Relaxed structures: In0.125Ga0.875As0.125Sb0.875/In0.25Al0.75As on InP(001)

Each layer is strained to the substrate's lattice, and an alloy is one quasirandom cell.

A superlattice of the two layers (Al17As27Ga21In10Sb21), relaxed in r2SCAN:
96
Lattice="8.3226 0 0 0 8.3226 0 0 0 35.8576" pbc="T T T"
Ga 8.277 4.151 0.781
In 0.048 0.013 0.861
Ga 4.135 0.011 0.907
Ga 4.2 4.15 0.862
Sb 2.055 4.139 2.336
As 2.167 0.02 2.398
Sb 6.264 4.151 2.446
Sb 6.179 0.007 2.525
Ga 2.093 6.321 3.805
Ga 2.082 1.998 3.883
Ga 6.24 6.22 4.023
Ga 6.252 2.099 4.051
Sb 4.122 2.076 5.529
Sb 4.097 6.241 5.48
Sb 0.071 6.257 5.474
Sb 0.047 2.059 5.571
Ga 0.056 4.205 7.096
Ga 4.107 4.177 7.057
Ga 0.037 8.27 7.121
Ga 4.126 8.301 7.073
Sb 6.212 4.268 8.586
Sb 6.221 8.212 8.605
Sb 2.115 4.186 8.711
Sb 2.102 8.3 8.719
Ga 2.103 2.088 10.24
In 6.23 2.077 10.244
Ga 2.185 6.237 10.328
Ga 6.121 6.245 10.321
Sb 0 6.194 11.768
As 4.139 6.272 11.837
Sb 4.066 2.046 11.929
Sb 0.104 2.143 11.873
Ga 4.134 4.28 13.287
Ga 0.029 4.203 13.43
Ga 4.062 8.204 13.433
In 0.119 8.292 13.546
Sb 6.194 4.189 14.89
Sb 2.135 4.212 14.961
Sb 6.131 8.292 15.032
As 2.216 8.273 15.085
Ga 2.164 2.019 16.447
Ga 6.171 2.122 16.486
Ga 6.202 6.196 16.551
Ga 2.143 6.302 16.551
Sb 0.005 2.159 17.942
Sb 0 6.17 18.037
Sb 4.168 2.084 18.14
Sb 4.185 6.238 18.186
In 8.263 0.032 19.689
Al 8.303 4.135 19.688
Al 4.211 0.015 19.762
Al 4.177 4.147 19.761
As 2.06 4.148 21.014
As 2.157 0.012 21.075
As 6.257 4.141 21.156
As 6.16 0.021 21.27
In 2.086 2.093 22.625
Al 6.234 2.101 22.622
In 2.082 6.229 22.597
Al 6.237 6.223 22.561
As 4.278 6.229 24.041
As 8.203 6.24 24.036
As 4.26 2.092 24.097
As 8.222 2.082 24.086
Al 4.203 4.181 25.407
Al 8.271 4.181 25.41
Al 4.208 8.301 25.406
Al 8.273 8.304 25.409
As 2.086 4.262 26.678
As 2.078 8.224 26.696
As 6.226 4.165 26.812
As 6.242 8.32 26.83
In 2.096 2.092 28.169
Al 6.226 2.092 28.168
Al 2.093 6.23 28.159
Al 6.23 6.232 28.17
As 8.31 6.147 29.493
As 8.207 2.176 29.583
As 4.175 6.249 29.557
As 4.276 2.072 29.651
Al 4.21 4.182 30.946
Al 8.258 4.184 30.984
Al 4.21 8.301 30.98
In 8.262 8.299 30.998
As 2.092 4.164 32.188
As 2.183 8.321 32.326
As 6.205 4.187 32.438
As 6.126 8.302 32.538
In 2.127 2.128 33.816
Al 6.194 2.101 33.839
In 2.12 6.196 33.824
Al 6.194 6.225 33.885
As 8.231 2.16 35.207
As 8.239 6.165 35.24
As 4.25 2.083 35.36
As 4.235 6.24 35.388
